Relaxed surfaces of HfZrC (Imma)

Miller indices refer to the conventional cell with roughly a = 6.6 Å, b = 6.6 Å, c = 9.3 Å. A slab's termination, or an adsorbate's site, needn't be the most stable one. Unless it was free, the lattice is the bulk crystal's, which may come from another functional.

A (101) slab (16 C, 16 Hf and 16 Zr atoms), relaxed in r2SCAN:
48
Lattice="6.6021 0 0 -0.0419 11.4592 0 0 0 25.7553" pbc="T T F"
C 3.295 7.662 7.818
Zr 1.701 6.724 8.847
Hf 1.544 1.018 8.932
Zr 5.042 1.011 8.876
Hf -0.004 3.667 8.922
Zr 3.301 3.821 8.927
Hf 4.832 6.743 8.908
Zr -0.029 9.544 8.923
Hf 3.265 9.45 8.911
C 1.653 2.863 10.207
C 4.939 2.865 10.189
C 3.276 5.733 10.19
C 1.617 8.592 10.193
C 4.92 8.601 10.212
C -0.042 11.445 10.181
Zr 6.582 1.895 11.476
Hf 3.307 2.022 11.492
Hf 1.73 4.721 11.494
Zr 4.883 4.735 11.503
Zr 3.254 7.628 11.518
Hf -0.024 7.745 11.499
Zr 1.548 10.473 11.506
Hf 5.013 10.461 11.493
C 3.282 3.816 12.879
C 6.554 9.543 12.877
Zr 1.687 2.886 14.249
Zr -0.02 5.731 14.238
Zr 3.297 0.005 14.28
Hf 4.824 2.898 14.262
Hf 3.259 5.614 14.256
Hf 1.504 8.638 14.261
Zr 4.953 8.624 14.252
Hf 6.53 11.337 14.263
C 4.917 4.758 15.544
C 1.581 10.496 15.548
C 3.277 1.914 15.574
C 1.618 4.767 15.562
C 6.561 7.626 15.566
C 4.898 10.494 15.566
Hf 1.733 0.881 16.823
Zr 3.263 3.815 16.833
Hf 6.572 3.909 16.844
Hf 5.004 6.616 16.848
Zr 6.536 9.537 16.828
Hf 3.238 9.692 16.833
Zr 4.837 0.889 16.879
Zr 1.533 6.635 16.908
C 6.542 5.697 17.937

A (011) slab (16 C, 16 Hf and 16 Zr atoms), relaxed in r2SCAN:
48
Lattice="6.6021 0 0 0.049 11.4066 0 0 0 25.8048" pbc="T T F"
C 4.981 10.451 7.799
Zr 4.959 0.876 8.833
Zr 6.572 9.533 8.832
Hf 0.125 3.864 8.93
Zr 3.221 3.858 8.873
Zr 1.669 6.523 8.872
Hf 3.436 9.553 8.888
Hf 1.651 0.941 8.997
Hf 4.967 6.636 9.007
C 3.309 0.004 10.205
C 1.662 2.84 10.215
C 3.322 5.699 10.209
C 6.618 5.696 10.225
C 4.992 8.556 10.205
C 6.647 11.402 10.19
Hf 1.683 4.754 11.448
Hf 3.214 1.847 11.53
Zr 0.068 1.86 11.543
Zr 4.959 4.822 11.546
Hf 6.54 7.543 11.532
Zr 3.38 7.558 11.542
Zr 1.692 10.515 11.545
Hf 5.013 10.462 11.459
C 1.665 0.948 12.899
C 4.983 6.664 12.906
Hf 0.108 0.069 14.273
Zr 3.267 0.053 14.263
Zr 1.689 2.79 14.259
Hf 3.434 5.765 14.275
Zr 6.58 5.752 14.262
Zr 5.004 8.503 14.26
Hf 1.683 8.557 14.345
Hf 4.964 2.858 14.357
C 0.029 1.915 15.58
C 3.325 1.913 15.596
C 4.986 4.772 15.59
C 0.049 7.616 15.615
C 3.338 7.608 15.6
C 1.705 10.462 15.6
Hf 1.681 0.976 16.798
Hf 4.997 6.67 16.807
Zr 4.979 1.089 16.933
Hf 6.522 3.748 16.875
Zr 3.427 3.754 16.932
Hf 3.26 9.465 16.917
Zr 1.688 6.736 16.972
Zr 0.125 9.485 16.973
C 1.716 8.568 18.006

A (312) slab (24 C, 24 Hf and 24 Zr atoms), relaxed in r2SCAN with the first 30 atoms held:
72
Lattice="6.6021 0 0 -0.0384 16.2073 0 0 0 28.3026" pbc="T T F"
Hf 1.545 1.382 12.192
Zr 5.009 1.369 12.21
Hf 1.739 9.42 12.314
Zr 4.877 9.434 12.296
C 1.623 13.505 12.253
C 4.924 13.505 12.253
Zr -0.018 14.835 13.133
C 0.002 2.699 13.203
Hf 3.302 6.877 13.208
C 3.284 10.802 13.203
Hf 3.265 14.727 13.198
Zr -0.017 6.77 13.274
Zr 1.69 12.171 14.111
Hf 4.829 12.184 14.093
Zr 1.597 4.028 14.197
Hf 5.061 4.015 14.215
C 1.644 8.1 14.154
C 4.945 8.1 14.154
Zr 3.304 9.43 15.034
Hf 0.022 1.472 15.11
C 0.004 5.397 15.104
Hf -0.015 9.322 15.099
C 3.285 13.501 15.104
Zr 3.305 1.365 15.175
Hf 1.548 6.779 15.994
Zr 5.012 6.766 16.012
C 1.665 2.695 16.055
C 4.966 2.695 16.055
Hf 1.742 14.818 16.116
Zr 4.881 14.831 16.098
C 3.25 2.928 7.829
Zr 4.804 4.126 8.574
Hf 1.746 4.111 8.657
Hf 3.292 1.551 9.417
Zr 6.583 1.425 9.469
C 3.272 5.52 9.453
C 6.555 13.608 9.68
C 1.634 2.719 10.388
C 4.941 2.72 10.362
Zr 1.728 6.774 10.441
Zr 1.548 14.822 10.358
Hf 5.008 14.828 10.407
Hf 4.786 6.74 10.474
C 0.004 0.013 11.262
Hf 6.58 3.964 11.299
C 3.28 8.162 11.263
Hf -0.022 12.273 11.302
Zr 3.302 4.095 11.368
Zr 3.267 12.171 11.363
Zr 0.018 4.048 16.931
Hf 3.311 3.928 16.977
C 0.006 8.106 16.98
Hf 3.311 12.281 17.018
C 3.285 16.202 17.013
Zr -0.012 12.191 17.053
Zr 1.77 1.392 17.911
Hf 4.851 1.385 17.865
Zr 1.621 9.458 17.93
Hf 5.052 9.449 17.95
C 1.654 13.509 17.951
C 4.949 13.513 17.965
Hf 0.028 6.906 18.837
Zr 3.308 14.829 18.837
Zr 3.316 6.851 18.884
C 0.009 10.81 18.862
Hf -0.002 14.718 18.87
Hf 1.534 12.169 19.748
C 1.698 8.054 19.84
C 4.956 8.07 19.813
Zr 5.064 12.172 19.798
Hf 3.322 9.423 20.498
Zr 0.032 9.41 20.62

A (132) slab (24 C, 24 Hf and 24 Zr atoms), relaxed in r2SCAN with the first 30 atoms held:
72
Lattice="6.6021 0 0 -0.0526 16.133 0 0 0 28.3743" pbc="T T F"
Hf 3.396 1.294 12.229
Zr 6.534 1.307 12.247
C 3.277 5.374 12.28
C 6.578 5.374 12.28
Zr 0.019 9.441 12.313
Hf 3.157 9.454 12.331
Hf 4.919 4.075 13.117
Zr 1.636 4.1 13.24
C 1.614 8.061 13.235
Zr 1.592 12.022 13.23
C 4.888 16.128 13.235
Hf 4.91 12.047 13.353
Hf 0.071 6.668 14.139
Zr 3.209 6.681 14.157
C 3.252 10.748 14.19
C 6.553 10.748 14.19
Zr 3.295 14.815 14.222
Hf 6.433 14.828 14.241
Hf 1.594 9.449 15.027
Zr 4.921 1.263 15.139
C 1.616 5.369 15.145
Zr 4.912 9.474 15.15
C 4.89 13.435 15.145
Hf 1.637 1.288 15.262
Hf 3.347 12.042 16.048
Zr 0.022 4.056 16.132
Zr 6.485 12.055 16.067
C 3.227 16.122 16.1
C 6.528 16.122 16.1
Hf 3.16 4.069 16.151
Hf 1.635 12.074 7.754
Zr 4.925 12.158 7.788
C -0.035 10.765 8.501
C 3.299 10.75 8.476
Zr 0.072 14.838 8.508
Hf 3.136 14.835 8.559
Zr 1.652 1.274 9.417
Hf 4.925 9.604 9.439
Hf 4.961 1.305 9.548
Zr 1.634 9.521 9.474
C 1.616 13.469 9.477
C 0.005 0.018 10.362
C 3.307 0.015 10.374
Zr 3.379 4.086 10.405
Hf 0.054 12.092 10.392
Zr 3.223 12.1 10.415
Hf 6.466 4.079 10.451
Hf 1.593 14.866 11.237
C 4.938 2.689 11.328
Zr 4.924 6.647 11.311
C 1.612 10.759 11.346
Zr 4.915 14.869 11.326
Hf 1.629 6.694 11.453
Hf 4.873 14.818 16.927
Zr 1.593 6.683 17.036
Hf 4.915 6.715 17.047
C 1.619 2.688 17.086
C 4.889 10.793 17.111
Zr 1.585 14.841 17.118
Zr 3.337 9.423 17.924
Hf 6.399 9.387 17.891
Hf 0.061 1.295 17.97
Zr 3.207 1.291 18.018
C 3.262 5.381 17.984
C 6.544 5.382 18.006
C 1.613 0.097 18.704
Hf 1.596 4.122 18.833
C 4.884 8.14 18.893
Zr 4.909 4.167 19.018
Hf 3.354 6.754 19.73
Zr 6.429 6.772 19.808
C 4.87 5.601 20.57

A (312) slab (24 C, 24 Hf and 24 Zr atoms), relaxed in r2SCAN with the first 36 atoms held:
72
Lattice="6.6021 0 0 -0.0384 16.2073 0 0 0 27.3143" pbc="T T F"
Hf 1.548 6.779 11.198
Zr 5.012 6.766 11.216
C 1.665 2.695 11.259
C 4.966 2.695 11.259
Hf 1.742 14.818 11.32
Zr 4.881 14.831 11.302
Zr 0.024 4.025 12.14
Hf 3.307 3.917 12.205
C 0.005 8.096 12.21
Hf 3.305 12.274 12.215
C 3.287 16.2 12.21
Zr -0.013 12.167 12.28
Zr 1.732 1.361 13.117
Hf 4.87 1.374 13.099
Zr 1.601 9.426 13.203
Hf 5.064 9.413 13.222
C 1.647 13.497 13.16
C 4.948 13.497 13.16
Zr 3.307 14.827 14.041
C 3.327 2.691 14.111
Hf 0.025 6.869 14.116
C 0.007 10.795 14.111
Hf -0.011 14.72 14.106
Zr 3.309 6.762 14.181
Hf 1.552 12.176 15
Zr 5.016 12.163 15.019
Hf 1.784 4.008 15.123
Zr 4.923 4.021 15.104
C 1.668 8.092 15.062
C 4.969 8.092 15.062
Zr 0.027 9.422 15.942
Hf 3.347 1.464 16.017
C 3.329 5.39 16.012
Hf 3.311 9.315 16.007
C 0.009 13.493 16.012
Zr 0.029 1.357 16.082
Zr 4.827 9.485 7.638
Hf 1.75 9.455 7.687
Hf 3.291 6.968 8.445
C 3.271 10.899 8.437
Zr 6.582 6.818 8.484
Zr 1.577 4.035 9.398
Hf 5.064 4.032 9.447
C 1.641 8.116 9.414
C 4.937 8.109 9.395
Hf 4.79 12.119 9.481
Zr 1.732 12.15 9.452
Hf 0.019 1.523 10.316
C 0.004 5.408 10.293
Hf 6.579 9.352 10.317
Zr 3.305 9.468 10.339
C 3.282 13.552 10.266
Zr 3.304 1.384 10.378
Zr 1.744 6.782 16.95
Hf 4.887 6.774 16.901
C 1.702 2.693 16.97
C 4.98 2.693 16.988
Zr 1.635 14.836 16.973
Hf 5.042 14.825 16.99
C 3.34 7.978 17.638
Hf 0.03 12.292 17.849
Hf 0.037 3.911 17.914
Zr 3.344 4.011 17.854
Zr 3.319 12.235 17.898
C 0.008 16.194 17.919
Hf 1.605 1.351 18.804
Zr 5.08 1.353 18.868
C 1.687 13.411 18.886
C 4.972 13.425 18.86
C 0.068 2.583 19.539
Hf 3.325 14.74 19.556
Zr 0.03 14.766 19.649

A (314) slab (28 C, 28 Hf and 28 Zr atoms), relaxed in r2SCAN with the first 36 atoms held:
84
Lattice="6.6021 0 0 0.0874 19.8316 0 0 0 28.1377" pbc="T T F"
Zr 3.435 16.476 12.137
Hf 6.573 16.455 12.13
C 1.663 1.643 12.161
Zr 6.58 6.642 12.185
Hf 3.442 6.663 12.192
C 1.706 11.559 12.161
C 0.045 8.802 12.938
C 3.347 8.802 12.938
Zr 1.727 13.735 12.869
Hf 5.01 13.86 12.861
Hf 1.683 3.743 13.015
Zr 4.966 3.868 13.006
Hf 0.12 1.148 13.746
Zr 3.258 1.127 13.739
C 4.987 6.044 13.715
Hf 3.251 10.94 13.683
Zr 0.113 10.962 13.691
C 5.03 15.96 13.715
Zr 5.007 8.22 14.423
Hf 1.688 8.345 14.414
C 0.025 3.287 14.492
C 3.326 3.287 14.492
Hf 5.05 18.06 14.569
Zr 1.732 18.185 14.56
Zr 3.393 5.447 15.244
Hf 6.531 5.425 15.237
C 1.665 0.529 15.268
C 1.708 10.445 15.268
Zr 6.625 15.444 15.292
Hf 3.487 15.465 15.3
Zr 1.685 2.705 15.977
Hf 4.968 2.83 15.968
C 0.091 17.603 16.045
C 3.392 17.603 16.045
Hf 1.728 12.545 16.122
Zr 5.012 12.67 16.114
C 5.011 18.436 7.802
Zr 1.658 0.514 8.469
Hf 4.95 0.544 8.527
Zr 6.605 17.732 9.046
Hf 3.479 17.752 9.101
C 1.689 12.765 9.335
C 0.005 0.005 9.894
C 3.303 0.009 9.917
Hf 1.716 14.785 9.915
Zr 5.011 14.903 9.893
Hf 3.187 2.146 10.601
Zr 0.116 2.191 10.576
Hf 0.147 12.179 10.637
Zr 3.283 12.151 10.588
C 5.034 17.069 10.596
C 4.996 7.263 10.913
Zr 1.688 9.386 11.445
C 3.378 14.316 11.362
C 6.655 14.327 11.376
Zr 5.056 19.273 11.411
Hf 1.729 19.367 11.371
Hf 5.004 9.277 11.462
C 4.994 4.903 16.844
Hf 0.154 9.949 16.84
Zr 3.311 9.935 16.83
C 5.03 14.851 16.823
Hf 3.277 19.736 16.779
Zr 0.203 19.765 16.822
Zr 5.053 17.019 17.527
Hf 1.738 17.139 17.485
Hf 5.013 7.065 17.601
Zr 1.684 7.175 17.591
C 0.074 12.083 17.588
C 3.368 12.092 17.6
C 1.706 9.338 18.347
Hf 6.571 14.207 18.308
Hf 3.442 4.427 18.417
Zr 6.55 4.367 18.448
Zr 3.467 14.235 18.352
Hf 5.02 11.641 19.043
C 0.042 6.578 19.081
C 3.353 6.593 19.065
Zr 1.729 11.495 19.077
Hf 3.254 8.72 19.837
C 4.967 4.168 19.861
Zr 0.134 8.743 19.883
Hf 1.699 6.168 20.454
Zr 4.995 6.118 20.561

A (134) slab (28 C, 28 Hf and 28 Zr atoms), relaxed in r2SCAN with the first 36 atoms held:
84
Lattice="6.6021 0 0 0.0945 19.7709 0 0 0 28.2089" pbc="T T F"
Hf 4.968 6.06 12.014
Zr 1.685 5.968 12.1
C 3.35 10.973 12.137
C 6.651 10.973 12.137
Zr 5.015 15.977 12.175
Hf 1.732 15.885 12.261
C 1.665 3.83 12.917
Hf 3.445 8.841 12.902
Zr 6.584 8.82 12.91
C 1.712 13.716 12.917
Zr 3.442 18.612 12.924
Hf 6.58 18.591 12.931
Hf 1.692 11.546 13.573
Zr 1.644 1.693 13.734
Zr 5.01 11.454 13.658
C 3.375 16.459 13.696
C 6.676 16.459 13.696
Hf 4.963 1.601 13.819
Zr 0.071 4.327 14.482
Hf 3.209 4.306 14.49
C 4.99 9.317 14.475
Hf 0.169 14.327 14.461
Zr 3.307 14.306 14.468
C 5.037 19.202 14.475
Hf 5.017 17.032 15.131
Zr 1.734 16.94 15.217
C 3.305 2.174 15.254
C 6.606 2.174 15.254
Zr 4.97 7.179 15.292
Hf 1.686 7.087 15.378
Hf 3.4 0.042 16.019
Zr 6.538 0.021 16.027
C 1.666 4.917 16.034
Zr 3.397 9.813 16.041
Hf 6.535 9.792 16.048
C 1.714 14.803 16.034
Zr 1.753 19.338 7.655
Hf 5.045 19.374 7.693
Hf 3.191 2.15 8.318
Zr 0.102 2.171 8.276
C 5.018 17.407 8.324
C 0.007 0.027 9.097
C 3.297 0.043 9.112
Zr 4.975 5.043 9.064
Hf 1.682 4.902 9.166
Zr 6.602 17.592 9.743
C 1.662 2.752 9.847
Zr 3.427 7.637 9.81
Hf 3.491 17.651 9.77
Hf 6.524 7.609 9.853
Hf 1.639 0.592 10.537
Zr 4.968 0.534 10.626
C 3.329 5.496 10.576
C 6.626 5.488 10.587
Zr 1.695 10.5 10.632
Hf 5.009 10.393 10.716
Zr 0.162 13.123 11.342
C 5.043 18.094 11.341
Zr 3.271 3.345 11.372
Hf 0.104 3.36 11.362
C 4.988 8.229 11.366
Hf 3.235 13.096 11.386
Hf 1.648 2.756 16.685
Zr 4.964 2.653 16.805
C 3.326 7.656 16.841
C 6.63 7.663 16.83
Zr 1.691 12.654 16.781
Hf 5.017 12.59 16.851
C 4.957 0.62 17.297
Hf 0.109 5.518 17.587
Zr 3.247 5.49 17.633
C 4.996 10.402 17.597
Zr 0.157 15.327 17.598
Hf 3.254 15.281 17.575
Hf 4.973 8.251 18.241
C 3.362 13.14 18.296
C 6.648 13.138 18.315
Zr 1.68 8.123 18.372
C 1.656 6.078 18.884
Hf 3.445 11.054 19.121
Zr 6.562 11.033 19.175
Hf 1.705 13.653 19.653
Zr 5 13.695 19.763
C 4.975 11.728 20.427

A (132) slab (24 C, 24 Hf and 24 Zr atoms), relaxed in r2SCAN with the first 36 atoms held:
72
Lattice="6.6021 0 0 -0.0526 16.133 0 0 0 27.3867" pbc="T T F"
Hf 1.59 14.834 11.207
C 4.939 2.687 11.325
Zr 4.917 6.648 11.32
C 1.612 10.753 11.325
Zr 4.909 14.859 11.33
Hf 1.634 6.673 11.443
Hf 3.396 1.294 12.229
Zr 6.534 1.307 12.247
C 3.277 5.374 12.28
C 6.578 5.374 12.28
Zr 0.019 9.441 12.313
Hf 3.157 9.454 12.331
Hf 4.919 4.075 13.117
Zr 1.636 4.1 13.24
C 1.614 8.061 13.235
Zr 1.592 12.022 13.23
C 4.888 16.128 13.235
Hf 4.91 12.047 13.353
Hf 0.071 6.668 14.139
Zr 3.209 6.681 14.157
C 3.252 10.748 14.19
C 6.553 10.748 14.19
Zr 3.295 14.815 14.222
Hf 6.433 14.828 14.241
Hf 1.594 9.449 15.027
Zr 4.921 1.263 15.139
C 1.616 5.369 15.145
Zr 4.912 9.474 15.15
C 4.89 13.435 15.145
Hf 1.637 1.288 15.262
Hf 3.347 12.042 16.048
Zr 0.022 4.056 16.132
Zr 6.485 12.055 16.067
C 3.227 16.122 16.1
C 6.528 16.122 16.1
Hf 3.16 4.069 16.151
Hf 1.634 12.063 7.733
Zr 4.924 12.155 7.77
C 3.3 10.742 8.456
C 6.566 10.758 8.481
Zr 0.059 14.824 8.492
Hf 3.146 14.819 8.542
Zr 1.652 1.226 9.386
Hf 4.925 9.609 9.418
C 1.614 13.454 9.45
Hf 4.959 1.281 9.546
Zr 1.633 9.528 9.467
C 4.947 5.275 9.698
C 6.601 0.001 10.362
Zr 3.349 4.082 10.366
Hf 6.499 4.077 10.417
Hf 0.051 12.085 10.377
Zr 3.225 12.091 10.399
C 3.256 16.129 10.373
Hf 4.873 14.83 16.93
Zr 1.588 6.675 17.019
C 1.621 2.681 17.071
Hf 4.915 6.702 17.065
C 4.889 10.8 17.121
Zr 1.587 14.849 17.124
Zr 3.339 9.412 17.921
Hf 6.397 9.377 17.89
Hf 0.06 1.306 17.97
Zr 3.209 1.306 18.023
C 3.254 5.391 17.95
C 6.546 5.383 17.967
C 1.612 0.109 18.704
Hf 1.59 4.139 18.84
C 4.878 8.132 18.914
Zr 4.904 4.211 18.987
Hf 3.354 6.703 19.696
Zr 6.446 6.739 19.741

A (012) slab (24 C, 24 Hf and 24 Zr atoms), relaxed in r2SCAN with the first 30 atoms held:
72
Lattice="6.5775 0 0 0 16.2073 0 0 0 28.3677" pbc="T T F"
C 1.644 2.714 12.281
C 4.933 2.714 12.281
Zr 1.579 6.785 12.253
Zr 4.998 6.785 12.253
Zr 1.71 14.85 12.308
Zr 4.868 14.85 12.308
Hf 0 4.035 13.112
C 3.289 0.016 13.235
Hf 3.289 3.941 13.245
C 0 8.119 13.235
Hf 3.289 12.298 13.225
Hf 0 12.204 13.358
Zr 1.71 1.388 14.162
Zr 4.868 1.388 14.162
Zr 1.579 9.453 14.216
Zr 4.998 9.453 14.216
C 1.644 13.524 14.189
C 4.933 13.524 14.189
Hf 3.289 14.845 15.02
C 3.289 2.722 15.143
Hf 0 6.901 15.133
C 0 10.826 15.143
Hf 0 14.751 15.153
Hf 3.289 6.807 15.266
Zr 1.71 4.056 16.125
Zr 4.868 4.056 16.125
C 1.644 8.127 16.097
C 4.933 8.127 16.097
Zr 1.579 12.198 16.07
Zr 4.998 12.198 16.07
Hf 0 12.209 7.808
Hf 3.289 12.221 7.761
Zr 1.744 9.441 8.51
Zr 4.833 9.441 8.51
C 1.628 13.571 8.486
C 4.95 13.571 8.486
Hf 3.289 6.899 9.44
Hf 0 14.736 9.44
C 3.289 10.803 9.46
Hf 3.289 14.726 9.505
Hf 0 6.803 9.555
Zr 1.553 4.017 10.407
Zr 5.025 4.017 10.407
C 1.644 8.108 10.373
C 4.933 8.108 10.373
Zr 1.688 12.159 10.413
Zr 4.89 12.159 10.413
Hf 3.289 9.42 11.225
Hf 0 1.481 11.333
C 0 5.407 11.317
Hf 0 9.338 11.337
C 3.289 13.512 11.353
Hf 3.289 1.372 11.456
Hf 0 9.445 16.919
Hf 0 1.363 17.044
Hf 3.289 1.456 17.029
C 3.289 5.428 17.093
Hf 3.289 9.372 17.07
C 0 13.505 17.079
Zr 1.546 14.899 17.891
Zr 5.031 14.899 17.891
C 1.643 2.712 17.986
C 4.935 2.712 17.986
Zr 1.712 6.823 18.021
Zr 4.866 6.823 18.021
C 3.289 8.046 18.693
Hf 3.289 3.992 18.826
C 0 16.169 18.88
Hf 0 3.893 18.971
Zr 1.54 1.324 19.782
Zr 5.037 1.324 19.782
C 0 2.513 20.555

A (102) slab (24 C, 24 Hf and 24 Zr atoms), relaxed in r2SCAN with the first 30 atoms held:
72
Lattice="6.623 0 0 0 16.133 0 0 0 28.3163" pbc="T T F"
Hf 0.098 6.689 12.193
Hf 3.214 6.689 12.193
C 0 10.77 12.26
C 3.311 10.77 12.26
Hf 3.409 14.85 12.326
Hf 6.525 14.85 12.326
Zr 1.656 9.463 13.146
Zr 4.967 1.29 13.222
C 1.656 5.396 13.211
Zr 4.967 9.501 13.201
C 4.967 13.462 13.211
Zr 1.656 1.329 13.277
Hf 3.409 12.074 14.097
Hf 6.525 12.074 14.097
C 0 0.022 14.163
C 3.311 0.022 14.163
Hf 0.098 4.102 14.23
Hf 3.214 4.102 14.23
C 1.656 2.714 15.115
Zr 1.656 6.675 15.126
C 4.967 10.78 15.115
Zr 4.967 14.848 15.05
Zr 1.656 14.886 15.105
Zr 4.967 6.713 15.18
Hf 0.098 1.326 16.001
Hf 3.214 1.326 16.001
C 0 5.406 16.067
C 3.311 5.406 16.067
Hf 3.409 9.487 16.134
Hf 6.525 9.487 16.134
C 4.967 5.143 7.82
Hf 3.443 3.979 8.637
Hf 6.492 3.979 8.637
C 4.967 2.561 9.442
Zr 4.967 6.576 9.376
Zr 1.656 6.653 9.471
C 1.656 10.635 9.678
C 3.317 5.375 10.371
C 6.617 5.375 10.371
Hf 0.089 9.448 10.418
Hf 3.223 9.448 10.418
Hf 3.453 1.332 10.452
Hf 6.481 1.332 10.452
C 4.967 16.062 11.239
Zr 1.656 4.084 11.295
C 1.656 8.053 11.282
Zr 1.656 12.037 11.264
Zr 4.967 4.012 11.372
Zr 4.967 12.089 11.365
Zr 1.656 4.077 16.944
C 1.656 0.02 16.997
Zr 4.967 4.135 17.011
C 4.967 8.101 17.014
Zr 4.967 12.044 17.04
Zr 1.656 12.057 17.053
Hf 3.437 6.704 17.879
Hf 6.497 6.704 17.879
C 3.314 10.763 17.975
C 6.62 10.763 17.975
Hf 0.085 14.823 17.96
Hf 3.226 14.823 17.96
Zr 1.656 1.247 18.881
Zr 4.967 1.21 18.891
Zr 1.656 9.513 18.908
Zr 4.967 9.465 18.858
C 1.656 13.453 18.856
C 3.332 0.014 19.837
C 6.602 0.014 19.837
Hf 0.133 12.09 19.764
Hf 3.179 12.09 19.764
Zr 4.967 14.745 20.529
Zr 1.656 14.83 20.636

A (211) slab (16 C, 16 Hf and 16 Zr atoms), relaxed in r2SCAN with the first 17 atoms held:
48
Lattice="6.6021 0 0 3.2836 10.9683 0 0 0 26.9559" pbc="T T F"
C 0 0 11.714
Hf 1.545 1.515 12.35
Zr 5.009 1.505 12.37
Hf 3.302 7.103 12.399
Zr 6.585 7.009 12.482
C 6.604 2.987 13.118
C 4.945 8.471 13.118
C 8.246 8.471 13.118
Hf 6.587 9.839 13.838
Zr 3.304 9.934 13.755
Zr 1.597 4.469 13.866
Hf 5.061 4.459 13.887
C 6.606 5.975 14.523
Hf 6.624 2.11 15.208
Zr 5.012 7.48 15.18
Hf 8.151 7.49 15.159
Zr 3.305 2.015 15.291
C 3.253 2.268 7.786
Zr 4.806 3.577 8.313
Hf 1.746 3.574 8.395
C 3.27 5.101 8.936
Hf 3.296 1.188 9.591
Zr 6.582 1.068 9.674
Hf 4.787 6.476 9.733
Zr 8.328 6.505 9.696
C 1.634 2.508 10.341
C 4.943 2.508 10.317
C 3.28 8.014 10.261
Hf 6.581 3.898 11.023
Zr 3.302 4.032 11.071
Zr 4.888 9.429 11.052
Hf 8.339 9.434 11.078
C 4.968 3.488 15.945
C 6.608 8.967 15.902
C 1.664 3.49 15.955
Hf 3.313 4.857 16.625
Zr 6.619 4.965 16.559
Hf 5.05 10.452 16.634
Zr 8.222 10.459 16.612
C 3.326 0.98 17.309
Hf 4.845 2.48 17.943
Hf 6.631 8.102 17.94
Zr 1.783 2.491 17.987
Zr 3.316 8.062 17.993
C 4.956 9.418 18.709
C 8.3 9.408 18.738
Hf 3.32 10.874 19.15
Zr 6.636 10.868 19.277

A (211) slab (16 C, 16 Hf and 16 Zr atoms), relaxed in r2SCAN with the first 19 atoms held:
48
Lattice="6.6021 0 0 3.2836 10.9683 0 0 0 26.208" pbc="T T F"
Zr 5.012 7.48 11.622
Hf 8.151 7.49 11.602
Zr 3.305 2.015 11.734
Hf 6.624 2.11 11.651
C 1.665 3.478 12.37
C 4.966 3.478 12.37
C 6.607 8.962 12.37
Zr 6.626 4.94 13.007
Hf 3.307 4.846 13.09
Hf 5.064 10.434 13.139
Zr 8.203 10.444 13.118
C 3.326 0.981 13.775
Zr 1.732 2.486 14.432
Hf 4.87 2.496 14.411
Zr 3.309 7.99 14.543
Hf 6.627 8.084 14.46
C 3.327 3.968 15.18
C 4.969 9.452 15.18
C 8.27 9.452 15.18
Zr 4.829 9.553 7.621
Hf 8.35 9.525 7.671
C 6.59 0.102 8.154
Hf 3.296 7.22 8.84
Zr 6.58 7.073 8.91
Hf 1.509 1.474 8.985
Zr 5.051 1.501 8.952
C 6.603 3.02 9.51
C 4.945 8.494 9.591
C 8.237 8.5 9.606
Zr 1.614 4.436 10.299
Hf 5.058 4.438 10.325
Hf 6.581 9.876 10.296
Zr 3.304 9.992 10.288
C 6.611 5.962 10.92
Zr 6.62 10.938 15.802
Hf 1.758 5.453 15.907
Zr 4.953 5.463 15.888
Hf 3.315 10.843 15.932
C 3.324 6.964 16.584
Hf 3.347 3.109 17.197
Zr 6.637 3.071 17.245
Hf 4.883 8.466 17.219
Zr 8.354 8.482 17.273
C 3.345 9.785 17.751
C 1.689 4.406 17.997
C 5.003 4.397 18.023
Hf 6.642 5.823 18.443
Zr 3.348 5.859 18.537

A (112) slab (16 C, 16 Hf and 16 Zr atoms), relaxed in r2SCAN with the first 18 atoms held:
48
Lattice="6.6021 0 0 0.0455 9.3341 0 0 0 28.204" pbc="T T F"
Zr 3.393 6.938 12.442
Hf 6.531 6.916 12.443
Hf 0.12 2.386 12.46
Zr 3.258 2.364 12.461
C 0.025 4.651 12.451
C 3.326 4.651 12.451
Zr 1.685 4.597 14.046
Hf 4.968 4.712 13.996
C 1.665 2.309 14.102
C 4.988 6.976 14.102
Zr 1.644 0.022 14.158
Hf 5.008 9.241 14.208
Hf 3.209 2.233 15.744
Zr 0.071 2.255 15.743
Hf 3.445 7.037 15.761
Zr 6.584 7.015 15.762
C 0.049 9.302 15.752
C 3.35 9.302 15.752
Zr 1.656 0.025 7.685
Hf 4.948 0.051 7.731
C 4.966 7.317 7.684
Zr 0.11 2.305 9.122
Zr 6.548 7.029 9.094
Hf 3.443 7.076 9.14
C 3.295 0.007 9.215
Hf 3.186 2.268 9.154
C 0.052 9.33 9.195
Hf 1.639 0.058 10.743
C 1.66 2.327 10.793
C 4.993 6.982 10.77
Zr 5.013 9.306 10.801
Hf 1.682 4.597 10.911
Zr 4.966 4.682 10.861
Hf 1.646 0.013 17.303
Zr 5.009 9.255 17.336
C 1.672 2.279 17.439
Zr 4.964 4.672 17.41
C 4.986 6.963 17.414
Hf 1.69 4.572 17.463
C 0.029 4.612 18.998
C 3.322 4.603 19.018
Hf 6.528 6.888 19.023
Hf 0.122 2.347 19.082
Zr 3.223 2.299 19.132
Zr 3.425 6.928 19.054
Hf 4.98 4.663 20.447
C 1.642 2.574 20.541
Zr 1.671 4.647 20.56
